Relaxed surfaces of SbTaO5 (P2/c)

Miller indices refer to the conventional cell with roughly a = 25.6 Å, b = 4.8 Å, c = 5.5 Å, beta = 103.8°. A slab's termination, or an adsorbate's site, needn't be the most stable one. Unless it was free, the lattice is the bulk crystal's, which may come from another functional.

A (100) slab (40 O, 8 Sb and 8 Ta atoms), relaxed in r2SCAN with the first 36 atoms held:
56
Lattice="4.8358 0 0 0 5.4846 0 0 0 38.603" pbc="T T F"
Ta 3.653 0.697 11.76
Ta 1.183 3.439 11.76
O 4.481 2.485 12.579
O 0.354 5.228 12.579
O 2.772 0.791 13.697
O 2.064 3.534 13.697
Ta 3.602 2.575 14.517
Ta 1.234 5.317 14.517
O 0.284 1.369 14.879
O 4.551 4.112 14.879
O 2.89 2.238 16.258
O 1.946 4.98 16.258
O 4.429 0.284 17.54
O 0.407 3.027 17.54
Sb 3.679 1.974 17.983
Sb 1.156 4.717 17.983
O 2.033 0.913 18.767
O 2.803 3.656 18.767
O 4.455 2.022 19.938
O 0.38 4.764 19.938
Sb 1.261 0.96 20.724
Sb 3.575 3.703 20.724
O 2.015 2.651 21.158
O 2.821 5.393 21.158
O 0.399 0.71 22.425
O 4.437 3.453 22.425
O 2.821 1.512 23.693
O 2.015 4.255 23.693
Sb 1.261 0.461 24.126
Sb 3.575 3.203 24.126
O 0.38 2.141 24.912
O 4.455 4.884 24.912
O 2.033 0.508 26.083
O 2.803 3.25 26.083
Sb 1.156 2.189 26.868
Sb 3.679 4.931 26.868
O 0.153 2.354 7.403
O 4.682 5.096 7.403
Ta 3.761 1.118 8.216
O 2.562 2.63 8.237
Ta 1.075 3.86 8.216
O 2.274 5.372 8.237
O 4.34 1.026 10.012
O 0.495 3.768 10.012
O 2.138 1.913 11.378
O 2.698 4.655 11.378
O 4.442 1.127 27.335
O 0.394 3.869 27.335
O 1.952 1.932 28.587
O 2.884 4.674 28.587
O 0.151 0.312 30.371
Ta 1.34 1.85 30.372
O 4.685 3.054 30.371
Ta 3.495 4.592 30.372
O 2.568 0.599 31.185
O 2.268 3.342 31.185

A (210) slab (120 O, 24 Sb and 24 Ta atoms), relaxed in r2SCAN:
168
Lattice="5.4846 0 0 -0.6606 26.6386 0 0 0 30.94" pbc="T T F"
O 3.887 7.005 7.417
O 2.5 13.992 7.48
O 5.132 2.234 8.755
O 0.702 22.676 9.041
Ta 4.061 7.258 9.109
O -0.477 25.394 9.052
O 3.625 9.202 9.193
Ta 2.641 14.233 9.172
O 2.221 16.176 9.199
O 1.147 19.071 9.166
O 4.92 5.272 9.307
O 3.629 12.29 9.393
Sb 0.143 0.572 9.553
Sb 1.112 20.89 9.696
O 0.261 7.711 10.033
O 1.841 1.142 10.089
Ta 4.87 3.674 10.121
O 4.317 14.68 10.144
O 2.047 25.27 10.147
O 2.628 6.661 10.236
O 3.688 18.707 10.209
O 2.865 21.296 10.196
Ta 3.472 10.691 10.283
O 1.206 13.521 10.261
Sb 2.099 17.604 10.436
Sb 0.492 24.125 10.414
O 4.416 0.864 10.958
O 3.283 3.571 10.979
O 1.815 10.461 11.008
O 0.382 17.03 11.05
O 4.248 23.593 11.005
O -0.117 20.94 11.083
O 0.688 3.495 11.449
Ta 1.176 6.929 11.441
Ta -0.3 13.676 11.397
Sb 2.734 0.066 11.514
O 4.739 10.209 11.627
Sb 3.699 20.123 11.556
O 1.47 23.186 11.801
O 3.066 16.651 11.888
O 5.106 5.95 12.042
O 3.669 12.608 12.024
O 1.949 19.25 12.042
O 0.325 25.819 11.981
O 2.298 5.516 12.597
O 1.246 8.38 12.599
Sb 4.796 16.858 12.646
Sb 3.188 23.369 12.629
O 2.454 1.573 12.692
Ta 2.193 3.474 12.695
Ta 0.793 10.298 12.709
O 0.9 12.287 12.657
O -0.26 14.973 12.745
O 3.158 25.463 12.719
O 4.776 18.898 12.791
O 3.449 21.497 12.895
O 5.208 1.16 13.635
O 0.699 21.228 13.614
O 3.946 3.832 13.687
Ta 4.041 5.966 13.657
O 3.788 7.872 13.651
Ta 2.638 12.736 13.697
O 2.347 14.597 13.688
O 2.58 10.582 13.758
O 0.965 17.237 13.815
Sb 1.009 19.345 13.83
O 4.834 23.823 13.76
Sb -0.616 25.901 13.793
O 1.179 3.604 14.36
O -0.19 10.335 14.429
O 3.728 16.939 14.526
O 2.09 23.55 14.453
O 1.089 26.078 14.616
O 2.709 19.469 14.658
O 0.051 5.947 14.77
O 4.181 12.689 14.767
Ta 4.927 2.505 14.935
Ta 3.533 9.243 14.929
Sb 2.032 15.936 15.036
Sb 0.409 22.503 15.006
O 2.824 5.75 15.232
O 1.471 12.454 15.281
O -0.031 19.171 15.437
O 3.813 25.798 15.402
O 0.351 15.189 15.538
O 4.195 21.816 15.503
O 3.353 1.895 15.659
O 2 8.599 15.708
Sb 3.754 18.485 15.934
Sb 2.132 25.051 15.904
Ta 1.291 5.106 16.011
Ta -0.103 11.844 16.005
O 0.643 1.66 16.173
O 4.773 8.402 16.17
O 3.075 14.909 16.324
O 1.455 21.518 16.282
O 0.435 24.049 16.414
O 5.014 4.014 16.511
O 2.073 17.437 16.487
O 3.645 10.745 16.58
Sb 4.779 15.086 17.147
Sb 3.155 21.642 17.11
O 3.198 23.751 17.125
Ta 2.186 1.613 17.243
O 2.244 3.766 17.182
O 4.814 17.165 17.18
O 1.036 6.477 17.289
Ta 0.783 8.382 17.283
O 0.878 10.517 17.253
O 5.1 13.189 17.305
O 3.464 19.759 17.326
O 1.817 26.391 17.252
O 0.714 19.49 18.045
O 4.872 22.089 18.149
Ta 4.031 4.05 18.231
Ta 2.631 10.874 18.245
O 2.37 12.775 18.248
O 1.006 15.524 18.221
O 4.423 26.015 18.195
O 3.924 2.061 18.283
O 3.578 5.969 18.34
O 2.526 8.833 18.343
Sb 0.975 17.619 18.31
Sb 4.852 24.129 18.294
O 1.155 1.74 18.916
O 5.202 8.399 18.898
O 2.215 21.737 18.898
O 3.838 15.168 18.959
O 2.693 17.801 19.139
O 1.097 24.336 19.052
O 0.085 4.14 19.313
Sb 2.09 14.283 19.425
Sb 0.464 20.864 19.384
Ta 5.124 0.672 19.543
Ta 3.648 7.42 19.499
O 4.136 10.854 19.491
O 3.009 3.887 19.932
O -0.085 17.394 19.935
O 4.28 20.047 19.857
O 3.781 23.958 19.89
O 1.541 10.778 19.961
O 0.408 13.485 19.982
Sb 3.671 16.863 20.526
Sb 2.065 23.383 20.504
O 3.618 0.828 20.679
Ta 1.352 3.657 20.657
O 2.196 7.688 20.704
O 1.298 19.691 20.743
O 0.475 22.28 20.731
Ta -0.046 10.675 20.819
O 2.116 15.717 20.793
O -0.154 26.307 20.796
O 4.563 6.638 20.907
O 2.983 13.207 20.851
Sb 3.051 20.098 21.244
Sb 4.681 13.777 21.387
O 1.195 2.059 21.547
O -0.096 9.077 21.633
O 1.199 5.147 21.747
O 1.943 24.811 21.741
Ta 2.183 0.116 21.768
Ta 0.763 7.09 21.831
O 3.016 21.916 21.774
O 4.64 15.594 21.888
O 3.461 18.311 21.899
O 5.177 12.114 22.185
O 2.324 0.357 23.46
O 0.937 7.343 23.523

A (100) slab (40 O, 8 Sb and 8 Ta atoms), relaxed in r2SCAN with the first 34 atoms held:
56
Lattice="4.8358 0 0 0 5.4846 0 0 0 38.5501" pbc="T T F"
O 0.38 2.141 12.424
O 4.455 4.884 12.424
O 2.033 0.508 13.595
O 2.803 3.25 13.595
Sb 1.156 2.189 14.38
Sb 3.679 4.931 14.38
O 4.429 1.137 14.822
O 0.407 3.879 14.822
O 1.946 1.926 16.104
O 2.89 4.668 16.104
O 0.284 0.052 17.483
O 4.551 2.794 17.483
Ta 1.234 1.588 17.845
Ta 3.602 4.33 17.845
O 2.772 0.63 18.665
O 2.064 3.372 18.665
O 0.354 1.678 19.783
O 4.481 4.42 19.783
Ta 3.653 0.724 20.602
Ta 1.183 3.466 20.602
O 2.699 2.252 20.976
O 2.136 4.994 20.976
O 4.351 0.38 22.348
O 0.484 3.122 22.348
O 2.136 1.251 23.719
O 2.699 3.993 23.719
Ta 3.653 0.036 24.093
Ta 1.183 2.779 24.093
O 4.481 1.825 24.912
O 0.354 4.567 24.912
O 2.772 0.131 26.03
O 2.064 2.873 26.03
Ta 3.602 1.915 26.85
Ta 1.234 4.657 26.85
O 4.557 1.919 7.376
O 0.279 4.661 7.376
Sb 1.102 0.785 8.169
O 2.098 2.492 8.23
Sb 3.734 3.528 8.169
O 2.738 5.234 8.23
O 0.402 0.711 9.955
O 4.434 3.454 9.955
O 2.8 1.528 11.165
O 2.035 4.27 11.165
Sb 1.262 0.459 11.639
Sb 3.573 3.201 11.639
O 0.281 0.703 27.23
O 4.554 3.445 27.23
O 2.91 1.586 28.587
O 1.926 4.329 28.587
O 0.319 2.519 30.316
O 4.517 5.261 30.316
Sb 3.518 1.475 30.397
Sb 1.318 4.218 30.397
O 2.136 0.342 31.191
O 2.7 3.084 31.191

A (21-1) slab (120 O, 24 Sb and 24 Ta atoms), relaxed in r2SCAN:
168
Lattice="7.312 0 0 -3.6937 25.0251 0 0 0 26.2807" pbc="T T F"
O 0.451 7.747 6.972
O 2.973 1.381 7.093
O 5.031 14.049 7.084
O 2.027 20.253 7.221
O 5.814 1.487 8.307
O 1.569 10.04 8.319
O 4.279 3.802 8.392
O 2.959 7.826 8.442
O -1.123 16.334 8.401
O -2.395 20.315 8.385
O 3.404 22.626 8.416
Sb 3.896 1.913 8.547
Ta 0.979 8.23 8.527
O 0.237 14.12 8.561
Ta -1.741 14.525 8.637
Sb 2.997 20.735 8.664
O 0.83 0.152 9.029
O 2.599 12.703 9.043
O 5.266 6.342 9.072
O -0.969 9.119 9.108
O -0.082 19.001 9.101
O 1.725 2.935 9.246
Ta 4.595 8.087 9.232
O 3.665 15.45 9.23
Sb 0.056 1.868 9.306
Ta 1.887 14.41 9.306
Sb -0.826 20.722 9.339
O 0.842 21.787 9.332
O 4.089 10.169 9.435
O -0.516 3.934 9.549
O 1.416 16.503 9.479
O 0.712 6.504 9.602
O 5.351 12.734 9.648
O -1.398 22.808 9.567
O 3.507 0.371 9.773
O 2.714 19.081 9.77
Ta 2.241 10.953 9.867
Ta -0.433 17.271 9.917
Sb 4.883 4.673 10.014
Sb 1.27 4.772 9.996
Ta -1.458 11.003 10.01
Sb -3.321 23.539 10.009
O 0.34 11.417 10.127
Ta 3.191 17.303 10.097
Sb 0.381 23.618 10.054
O -2.336 17.729 10.208
O 2.165 24.17 10.339
O 3.052 5.295 10.356
O 4.427 2.855 10.805
O 1.723 9.212 10.849
O 3.497 21.69 10.809
O -0.982 15.524 10.91
O 7.002 1.684 11.149
O 4.335 7.992 11.06
O 1.654 14.282 11.129
O -1.219 20.524 11.181
O 5.677 5.415 11.624
O 2.784 11.579 11.628
O -2.54 24.238 11.642
O 0.104 17.867 11.698
O 5.585 10.533 11.842
O 1.006 4.225 11.916
O 2.9 16.831 11.909
O 0.113 23.054 11.955
O 2.29 1.871 12.233
O -0.507 8.234 12.316
O 1.38 20.687 12.274
O 4.106 14.529 12.395
O 4.832 0.606 12.462
O 2.018 6.834 12.466
O -0.672 13.168 12.528
Ta 1.304 8.618 12.641
O 3.908 19.455 12.568
Sb 0.491 2.321 12.739
Sb 4.081 2.373 12.705
Ta -1.423 14.977 12.703
Sb 3.162 21.245 12.727
Ta 4.955 8.537 12.768
Sb -0.428 21.153 12.785
Ta 2.226 14.839 12.86
O 3.595 4.393 13.091
O 3.263 9.456 13.139
O 0.772 10.644 13.075
O -1.927 16.956 13.141
O 2.675 23.241 13.103
O 5.973 3.171 13.178
O 0.564 15.768 13.206
O -2.259 22.019 13.19
Ta -0.89 11.574 13.421
Sb 1.764 5.26 13.496
Ta 3.693 17.875 13.513
Sb 0.845 24.091 13.542
Sb 5.486 5.168 13.554
Ta 2.759 11.436 13.578
Ta 0.032 17.794 13.64
Sb -2.746 24.039 13.575
O 4.74 6.957 13.713
O 0.198 0.781 13.819
O 2.008 13.245 13.753
O -0.682 19.578 13.814
O 4.542 11.883 13.885
O -0.044 5.725 14.007
O 1.843 18.179 13.965
O -0.954 24.542 14.048
O 1.223 3.358 14.326
O 5.748 9.581 14.372
O 3.063 15.879 14.439
O 0.33 22.187 14.365
O 3.876 2.174 14.639
O 1.232 8.545 14.583
O -1.448 14.833 14.653
O 2.971 20.998 14.657
O 2.555 5.888 15.1
O 1.646 24.728 15.132
O -0.318 12.13 15.152
O 4.312 18.42 15.221
O 2.318 10.889 15.371
O -0.387 17.201 15.432
O 5.151 4.722 15.472
O -3.091 23.557 15.476
O 6.483 2.242 15.941
O -1.717 21.117 15.924
O 3.672 8.683 16.073
Sb 0.955 2.794 16.227
Ta 5.457 9.109 16.184
O 0.996 14.995 16.154
Sb 4.657 2.874 16.272
Ta 2.794 15.409 16.271
Sb 0.066 21.641 16.284
Sb 3.765 21.739 16.266
Ta 1.769 9.142 16.364
Ta -0.905 15.459 16.413
O 1.523 1.016 16.507
O 5.934 7.332 16.51
O 3.297 13.678 16.633
O 2.734 3.604 16.713
O 0.624 19.909 16.679
O 1.852 22.478 16.731
O -0.08 9.909 16.802
O 4.559 16.243 16.846
O 0.494 4.625 16.949
Sb 2.161 5.69 16.941
Ta -0.551 12.002 16.975
Ta 4.053 18.325 17.049
O -0.389 23.478 17.035
Sb 1.28 24.544 16.975
O 4.983 10.963 17.051
O 1.418 7.411 17.179
O -1.264 13.709 17.238
O 2.305 17.293 17.172
O 3.382 20.07 17.208
O 4.199 1.235 17.252
Sb 5.651 5.678 17.616
Ta 3.077 11.887 17.644
O 1.099 12.293 17.719
Sb -2.56 24.5 17.734
Ta 0.357 18.182 17.754
O -1.623 18.586 17.839
O 5.244 3.787 17.865
O 3.731 6.097 17.895
O 2.459 10.078 17.879
O -2.943 22.61 17.889
O -0.233 16.373 17.962
O 2.834 24.925 17.974
O -0.691 6.159 19.06
O 2.057 0.006 19.188
O 3.617 12.363 19.197
O 0.885 18.666 19.309

A (010) slab (120 O, 24 Sb and 24 Ta atoms), relaxed in r2SCAN:
168
Lattice="5.4846 0 0 -0.6606 24.8209 0 0 0 28.8445" pbc="T T F"
O 2.346 1.563 7.236
O -0.264 23.258 7.236
O 0.638 9.072 7.287
O 3.013 10.508 7.304
O 4.554 14.313 7.304
O 1.444 15.749 7.287
O 4.394 3.465 7.355
O 3.172 21.356 7.355
O 5.309 6.21 7.634
O 2.257 18.611 7.634
Ta 1.549 10.543 8.218
O 1.041 12.41 8.227
Ta 0.533 14.278 8.218
Sb 3.762 1.792 8.333
Sb 3.805 23.029 8.333
Ta 5.092 7.964 8.437
Ta 2.474 16.856 8.437
Sb 0.001 4.501 8.511
Sb 2.08 20.32 8.511
O 4.113 0 8.997
O 1.786 4.812 9.074
O 3.334 7.695 9.115
O 4.232 17.126 9.115
O 0.296 20.009 9.074
O 0.025 2.443 9.307
O 5.022 9.844 9.347
O 2.544 14.977 9.347
O 2.057 22.378 9.307
O 0.692 7.52 9.853
O 2.288 9.932 9.94
O -0.207 14.889 9.94
O 1.389 17.3 9.853
O 1.371 0 9.981
O 2.762 2.515 10.042
O 4.426 4.955 10.02
O 3.783 12.41 9.985
O 3.141 19.866 10.02
O 4.804 22.306 10.042
Sb 2.751 4.429 10.767
Ta 2.333 7.976 10.766
Ta 4.131 10.71 10.763
Ta 3.435 14.111 10.763
Ta -0.251 16.845 10.766
Sb 4.815 20.391 10.767
Sb 1.044 1.679 10.854
Sb 1.038 23.142 10.854
O 2.524 6.207 11.448
O -0.442 18.614 11.448
O 4.859 1.219 11.644
O 1.073 3.689 11.622
O 3.997 8.701 11.632
O 3.57 16.12 11.632
O 1.009 21.131 11.622
O 2.707 23.602 11.644
O 0.162 11.098 11.745
O 1.92 13.722 11.745
O 1.259 8.728 12.302
O 2.905 11.022 12.309
O 4.661 13.799 12.309
O 0.822 16.093 12.302
O 2.097 1.287 12.429
O 3.843 3.663 12.395
O 3.724 21.158 12.395
O -0.015 23.534 12.429
O 5.281 6.169 12.479
O 2.285 18.652 12.479
Sb 3.799 1.687 13.174
Ta 5.025 7.914 13.201
Ta 1.365 10.676 13.237
Ta 0.717 14.145 13.237
Ta 2.541 16.907 13.201
Sb 3.768 23.134 13.174
Sb 0.036 4.443 13.275
Sb 2.045 20.378 13.275
O -0.004 2.496 14.044
O 1.736 4.897 14.005
O 1.041 12.41 13.963
O 0.346 19.924 14.005
O 2.086 22.325 14.044
O 4.113 0 14.05
O 3.461 7.547 14.143
O 5.065 9.836 14.061
O 2.502 14.985 14.061
O 4.105 17.274 14.143
O 0.719 7.547 14.702
O 1.363 17.274 14.702
O 1.371 0 14.794
O 2.738 2.496 14.801
O 4.478 4.897 14.839
O 2.322 9.836 14.783
O -0.241 14.985 14.783
O 3.088 19.924 14.839
O 4.828 22.325 14.801
O 3.783 12.41 14.881
Sb 2.779 4.443 15.569
Ta 2.283 7.914 15.644
Ta 4.107 10.676 15.608
Ta 3.459 14.145 15.608
Ta -0.201 16.907 15.644
Sb 4.788 20.378 15.569
Sb 1.056 1.687 15.671
Sb 1.025 23.134 15.671
O 4.839 1.287 16.416
O 1.1 3.663 16.449
O 2.539 6.169 16.366
O -0.457 18.652 16.366
O 0.981 21.158 16.449
O 2.727 23.534 16.416
O 4.002 8.728 16.542
O 0.163 11.022 16.536
O 1.919 13.799 16.536
O 3.564 16.093 16.542
O 2.904 11.098 17.1
O 4.662 13.722 17.1
O 2.117 1.219 17.201
O 3.815 3.689 17.222
O 1.254 8.701 17.213
O 0.827 16.12 17.213
O 3.751 21.131 17.222
O -0.035 23.602 17.201
O 5.266 6.207 17.397
O 2.3 18.614 17.397
Sb 3.786 1.679 17.991
Sb 3.78 23.142 17.991
Sb 0.009 4.429 18.078
Ta 5.075 7.976 18.078
Ta 1.389 10.71 18.081
Ta 0.693 14.111 18.081
Ta 2.491 16.845 18.078
Sb 2.073 20.391 18.078
O 0.02 2.515 18.802
O 1.683 4.955 18.825
O 0.398 19.866 18.825
O 2.062 22.306 18.802
O 4.113 0 18.863
O 5.031 9.932 18.904
O 1.041 12.41 18.86
O 2.536 14.889 18.904
O 3.435 7.52 18.991
O 4.132 17.3 18.991
O 2.767 2.443 19.538
O 2.28 9.844 19.497
O -0.198 14.977 19.497
O 4.799 22.378 19.538
O 0.592 7.695 19.73
O 1.49 17.126 19.73
O 1.371 0 19.848
O 4.528 4.812 19.77
O 3.038 20.009 19.77
Sb 2.744 4.501 20.333
Sb 4.823 20.32 20.333
Ta 2.35 7.964 20.408
Ta -0.268 16.856 20.408
Sb 1.019 1.792 20.512
Sb 1.062 23.029 20.512
Ta 4.291 10.543 20.626
O 3.783 12.41 20.618
Ta 3.275 14.278 20.626
O 2.567 6.21 21.211
O -0.485 18.611 21.211
O 1.652 3.465 21.489
O 0.27 10.508 21.54
O 1.811 14.313 21.54
O 0.43 21.356 21.489
O 5.088 1.563 21.609
O 3.38 9.072 21.557
O 4.186 15.749 21.557
O 2.478 23.258 21.609
